Relaxed crystal structures

K3BaPt8 (R3m), relaxed in r2SCAN:
{"group": "R3m", "cell": {"a": 5.527, "c": 27.043}, "sites": [["K", "3a", 0, 0, 0], ["K", "3a", 0, 0, 0.1224], ["K", "3a", 0, 0, 0.495], ["Ba", "3a", 0, 0, 0.6221], ["Pt", "3a", 0, 0, 0.3101], ["Pt", "3a", 0, 0, 0.8096], ["Pt", "9b", 0.1665, 0.8335, 0.3936], ["Pt", "9b", 0.1665, 0.8335, 0.8925]]}

BaPtZn (Pnma), relaxed in r2SCAN:
{"group": "Pnma", "cell": {"a": 7.571, "b": 4.41, "c": 9.171}, "sites": [["Ba", "4c", 0.0236, 0.25, 0.6875], ["Pt", "4c", 0.2934, 0.25, 0.4163], ["Zn", "4c", 0.131, 0.25, 0.0426]]}

Ba3Pt4As4 (Immm), relaxed in r2SCAN:
{"group": "Immm", "cell": {"a": 4.44, "b": 4.654, "c": 25.166}, "sites": [["Ba", "2a", 0, 0, 0], ["Ba", "4j", 0.5, 0, 0.148], ["As", "4i", 0, 0, 0.4466], ["As", "4j", 0.5, 0, 0.2993], ["Pt", "4i", 0, 0, 0.2479], ["Pt", "4j", 0.5, 0, 0.3999]]}

Ba3Pt8Tl (R3m), relaxed in r2SCAN:
{"group": "R3m", "cell": {"a": 5.597, "c": 27.404}, "sites": [["Ba", "3a", 0, 0, 0], ["Ba", "3a", 0, 0, 0.1268], ["Ba", "3a", 0, 0, 0.5048], ["Pt", "3a", 0, 0, 0.3139], ["Pt", "3a", 0, 0, 0.8147], ["Pt", "9b", 0.1667, 0.8333, 0.8992], ["Pt", "9b", 0.168, 0.832, 0.3965], ["Tl", "3a", 0, 0, 0.6281]]}

KBa3Pt8 (R3m), relaxed in r2SCAN:
{"group": "R3m", "cell": {"a": 5.61, "c": 27.497}, "sites": [["Ba", "3a", 0, 0, 0], ["Ba", "3a", 0, 0, 0.1273], ["Ba", "3a", 0, 0, 0.5069], ["Pt", "3a", 0, 0, 0.3156], ["Pt", "3a", 0, 0, 0.8158], ["Pt", "9b", 0.1675, 0.8325, 0.899], ["Pt", "9b", 0.1664, 0.8336, 0.3991], ["K", "3a", 0, 0, 0.6292]]}

Ba3Pt8Tl (R3m), relaxed in PBEsol:
{"group": "R3m", "cell": {"a": 5.534, "c": 27.09}, "sites": [["Ba", "3a", 0, 0, 0], ["Ba", "3a", 0, 0, 0.1265], ["Ba", "3a", 0, 0, 0.5038], ["Pt", "3a", 0, 0, 0.3137], ["Pt", "3a", 0, 0, 0.8143], ["Pt", "9b", 0.1665, 0.8335, 0.8988], ["Pt", "9b", 0.168, 0.832, 0.3961], ["Tl", "3a", 0, 0, 0.6271]]}
